Relaxed structures from a DFT study of SiH2Cl2 adsorbed on hydroxylated β-Ga2O3(010), with 5.8 terminal OH and 5.8 bridging OH per nm²

They can include metastable forms and reference structures, such as a clean host or a free molecule. Learned potentials proposed many of the starting structures, and made any amorphous part.

A slab (Cl2Ga48H34O88Si), relaxed in r2SCAN+rVV10 with the first 64 atoms held:
173
Lattice="11.595 0 0 -2.9132 11.8541 0 0 0 33" pbc="T T F"
H 0.086 2.013 5
H 5.877 2.017 5.003
H 3.481 5.823 5.08
H 9.279 5.826 5.08
H 0.776 6.104 5.14
H 6.575 6.106 5.142
H 3.143 9.469 5.338
H 8.938 9.467 5.337
O 2.661 6.245 5.365
O 8.458 6.245 5.366
O -0.102 5.953 5.536
O 5.697 5.956 5.538
O 2.764 10.25 5.752
O 8.56 10.249 5.751
O -0.211 1.915 5.909
O 5.583 1.913 5.912
H -0.789 7.461 6.334
H 5.008 7.463 6.335
H 4.661 0.448 6.402
H 10.461 0.448 6.402
H -1.98 11.414 6.382
H 3.818 11.414 6.382
H 4.384 3.201 6.571
H 10.173 3.206 6.567
Ga 0.117 4.928 7.009
Ga 5.914 4.929 7.009
Ga 2.827 6.977 6.999
Ga 8.624 6.977 7
O 1.466 0.061 7.066
O 7.263 0.061 7.067
O -1.32 7.886 7.054
O 4.476 7.888 7.054
O 1.3 11.826 7.138
O 7.098 11.827 7.137
O 1.547 3.789 7.156
O 7.344 3.789 7.156
O 4.306 3.982 7.152
O 10.102 3.982 7.155
O 1.374 8.075 7.207
O 7.172 8.075 7.207
Ga 1.709 9.922 7.244
Ga 7.506 9.922 7.244
Ga 1.116 1.959 7.26
Ga 6.912 1.959 7.261
Ga 2.921 4.041 8.534
Ga 8.717 4.042 8.535
Ga 4.236 1.048 8.644
Ga 10.034 1.049 8.644
O 2.686 2.036 8.598
O 8.483 2.036 8.598
O 0.06 5.902 8.586
O 5.857 5.903 8.587
O 2.857 5.961 8.554
O 8.654 5.961 8.554
Ga -0.029 7.827 8.558
Ga 5.768 7.827 8.558
O 0.17 9.835 8.603
O 5.967 9.835 8.604
Ga -1.381 10.825 8.586
Ga 4.416 10.825 8.587
O 2.834 9.941 8.747
O 8.632 9.941 8.747
O 0.025 1.931 8.768
O 5.823 1.93 8.769
O -1.291 7.881 10.048
O 4.512 7.883 10.041
O 1.542 3.852 10.133
O 7.334 3.854 10.14
O 4.141 3.982 10.068
O 9.94 3.992 10.06
Ga -0.034 4.841 10.075
Ga 5.753 4.841 10.081
Ga 2.904 7.006 10.065
Ga 8.699 6.997 10.076
O 1.329 8.007 10.139
O 7.13 8.01 10.132
O -1.396 11.823 10.141
O 4.394 11.82 10.15
O 4.278 0.043 10.188
O 10.071 0.05 10.191
Ga 1.331 1.885 10.211
Ga 7.125 1.877 10.222
Ga 1.548 9.986 10.208
Ga 7.343 9.993 10.2
O 2.78 2.046 11.639
O 8.564 2.068 11.648
Ga 2.992 4.048 11.615
Ga 8.767 4.056 11.582
O 0.034 5.892 11.589
O 5.831 5.887 11.595
O 2.815 5.97 11.579
O 8.611 5.975 11.606
Ga -0.119 7.807 11.572
Ga 5.695 7.804 11.558
O 5.902 9.809 11.641
Ga 4.352 1.055 11.732
Ga 10.141 1.069 11.736
O 0.169 1.919 11.734
O 0.101 9.79 11.651
O 2.716 9.927 11.721
O 8.519 9.93 11.722
Ga -1.465 10.797 11.665
Ga 4.321 10.8 11.69
O 5.955 1.935 11.751
O 10.027 4.012 13.041
O 4.406 7.877 13.002
O 1.627 3.9 13.142
O 4.223 4.031 13.103
Ga 0.05 4.829 13.089
Ga 5.816 4.895 13.14
Ga 2.831 6.965 13.108
Ga 8.619 6.979 13.149
O -1.372 7.851 13.057
O 7.055 7.955 13.131
Ga 1.442 1.897 13.214
Ga 7.203 1.899 13.246
O 7.386 3.918 13.221
O 1.285 7.975 13.188
Ga 1.493 9.947 13.237
Ga 7.252 9.965 13.189
O -1.418 11.804 13.224
O 4.375 11.827 13.221
O 10.11 0.041 13.273
O 1.396 11.852 13.256
O 2.821 2.087 14.536
Ga 5.507 7.884 14.509
O 0.069 2.025 14.6
O 8.575 2.114 14.565
Ga 8.94 4.002 14.585
O 0.08 5.921 14.579
O 2.881 5.951 14.648
O 5.9 6.011 14.643
Ga -0.237 7.831 14.554
O 0.1 9.706 14.633
O 5.937 9.712 14.616
O 5.877 1.895 14.75
Ga 3.082 3.981 14.701
O 8.673 5.946 14.691
O 8.593 9.799 14.68
O 2.871 9.953 14.651
Ga -1.389 10.719 14.685
Ga 4.252 1.006 14.792
Ga 10.058 1.11 14.807
Ga 4.506 10.855 14.784
H 5.681 2.754 15.207
H 0.573 5.535 15.332
H 5.439 5.489 15.348
H 2.831 9.252 15.322
H 0.327 2.597 15.351
H 9.21 6.408 15.381
H 3.313 6.461 15.375
H 8.041 10.122 15.416
O 4.658 4.012 15.809
O 4.252 7.814 15.904
O -1.199 7.537 16.097
H 7.348 0.808 16.231
O 9.752 3.785 16.192
O 10.441 0.101 16.286
O 4.748 11.754 16.327
O 3.91 0.256 16.413
O -1.619 11.536 16.387
H 0.328 0.008 16.541
Cl 1.558 4.025 16.525
H 10.195 4.562 16.545
H 2.016 0.305 16.605
H 4.417 3.954 16.739
H -1.351 8.301 16.658
H 4.519 8.078 16.788
H 6.701 11.785 16.768
Cl 1.946 9.53 17.772
Si 1.579 11.571 17.814
H 5.745 0.377 18.221
H 0.519 11.734 18.833

A slab (Ga48H32O88), relaxed in r2SCAN+rVV10 with the first 64 atoms held:
168
Lattice="11.595 0 0 -2.9132 11.8541 0 0 0 29" pbc="T T F"
H 0.086 2.013 5
H 5.877 2.017 5.003
H 3.481 5.823 5.08
H 9.279 5.826 5.08
H 0.776 6.104 5.14
H 6.575 6.106 5.142
H 3.143 9.469 5.338
H 8.938 9.467 5.337
O 2.661 6.245 5.365
O 8.458 6.245 5.366
O -0.102 5.953 5.536
O 5.697 5.956 5.538
O 2.764 10.25 5.752
O 8.56 10.249 5.751
O -0.211 1.915 5.909
O 5.583 1.913 5.912
H -0.789 7.461 6.334
H 5.008 7.463 6.335
H 4.661 0.448 6.402
H 10.461 0.448 6.402
H -1.98 11.414 6.382
H 3.818 11.414 6.382
H 4.384 3.201 6.571
H 10.173 3.206 6.567
Ga 0.117 4.928 7.009
Ga 5.914 4.929 7.009
Ga 2.827 6.977 6.999
Ga 8.624 6.977 7
O 1.466 0.061 7.066
O 7.263 0.061 7.067
O -1.32 7.886 7.054
O 4.476 7.888 7.054
O 1.3 11.826 7.138
O 7.098 11.827 7.137
O 1.547 3.789 7.156
O 7.344 3.789 7.156
O 4.306 3.982 7.152
O 10.102 3.982 7.155
O 1.374 8.075 7.207
O 7.172 8.075 7.207
Ga 1.709 9.922 7.244
Ga 7.506 9.922 7.244
Ga 1.116 1.959 7.26
Ga 6.912 1.959 7.261
Ga 2.921 4.041 8.534
Ga 8.717 4.042 8.535
Ga 4.236 1.048 8.644
Ga 10.034 1.049 8.644
O 2.686 2.036 8.598
O 8.483 2.036 8.598
O 0.06 5.902 8.586
O 5.857 5.903 8.587
O 2.857 5.961 8.554
O 8.654 5.961 8.554
Ga -0.029 7.827 8.558
Ga 5.768 7.827 8.558
O 0.17 9.835 8.603
O 5.967 9.835 8.604
Ga -1.381 10.825 8.586
Ga 4.416 10.825 8.587
O 2.834 9.941 8.747
O 8.632 9.941 8.747
O 0.025 1.931 8.768
O 5.823 1.93 8.769
O 4.149 3.978 10.048
O 9.944 3.98 10.049
O -1.291 7.879 10.041
O 4.506 7.88 10.04
O 1.539 3.847 10.135
O 7.337 3.846 10.132
Ga -0.04 4.838 10.07
Ga 5.762 4.836 10.068
Ga 2.898 7.008 10.064
Ga 8.697 7.001 10.074
O 1.331 8.016 10.137
O 7.13 8.013 10.137
O 10.076 0.048 10.19
O 4.272 0.051 10.19
Ga 1.325 1.87 10.225
Ga 7.127 1.868 10.221
Ga 1.548 9.996 10.213
Ga 7.35 9.993 10.215
O -1.403 11.816 10.158
O 4.397 11.813 10.157
Ga 2.979 4.042 11.559
Ga 8.776 4.041 11.568
O 0.051 5.902 11.57
O 5.845 5.898 11.57
O 2.81 5.959 11.58
O 8.605 5.958 11.589
Ga -0.121 7.819 11.563
Ga 5.683 7.814 11.558
O 0.086 9.802 11.646
O 5.892 9.793 11.649
Ga 4.349 1.071 11.733
Ga 10.148 1.059 11.74
O 0.167 1.926 11.748
O 5.967 1.927 11.745
O 2.772 2.07 11.667
O 8.573 2.057 11.654
O 2.709 9.942 11.741
O 8.51 9.931 11.748
Ga -1.48 10.818 11.716
Ga 4.324 10.809 11.711
O 4.279 4.04 13.007
O 10.08 4.022 13
O -1.407 7.808 13.022
O 4.391 7.834 13.011
Ga 0.06 4.899 13.1
Ga 5.89 4.888 13.091
Ga 8.594 6.932 13.145
Ga 2.802 6.977 13.102
O 1.258 7.97 13.146
O 1.625 3.92 13.196
O 7.438 3.908 13.175
O 7.047 7.933 13.166
Ga 7.246 9.949 13.237
Ga 1.446 9.966 13.229
O 4.263 0.035 13.252
O 10.062 0.018 13.253
Ga 1.384 1.9 13.278
Ga 7.216 1.892 13.255
O -1.443 11.833 13.266
O 4.358 11.819 13.261
Ga 3.208 3.977 14.514
Ga 5.497 7.84 14.526
Ga -0.32 7.87 14.532
O 5.81 1.974 14.631
O 8.582 2.139 14.607
O 2.78 2.156 14.633
Ga 9.037 3.971 14.557
O 5.902 5.948 14.62
O 0.185 5.974 14.632
O 0.032 9.703 14.575
O 5.832 9.677 14.586
O 0.006 1.968 14.659
O 2.786 5.916 14.693
O 8.693 5.876 14.686
O 2.735 9.892 14.745
O 8.538 9.884 14.747
Ga 4.208 1.019 14.822
Ga 10.004 1.005 14.832
Ga -1.415 10.809 14.813
Ga 4.392 10.797 14.809
H 1.13 5.926 14.908
H -0.139 2.772 15.214
H 5.809 2.718 15.255
H 5.441 5.461 15.345
H 9.216 6.401 15.366
H 3.362 6.45 15.352
H 2.204 10.325 15.46
H 8.001 10.32 15.46
O 4.492 4.08 15.882
O 10.235 3.844 15.957
O -1.361 7.521 16.023
O 4.367 7.496 15.976
H -1.03 4.704 16.237
O 1.529 11.839 16.281
O 7.325 11.782 16.261
H -1.79 8.295 16.4
H 3.957 8.275 16.364
O -1.224 11.542 16.44
O 4.562 11.522 16.441
H 0.88 0.122 16.736
H 6.657 0.084 16.738
H 6.461 11.647 16.689
H 0.655 11.685 16.685
H 4.177 4.069 16.789
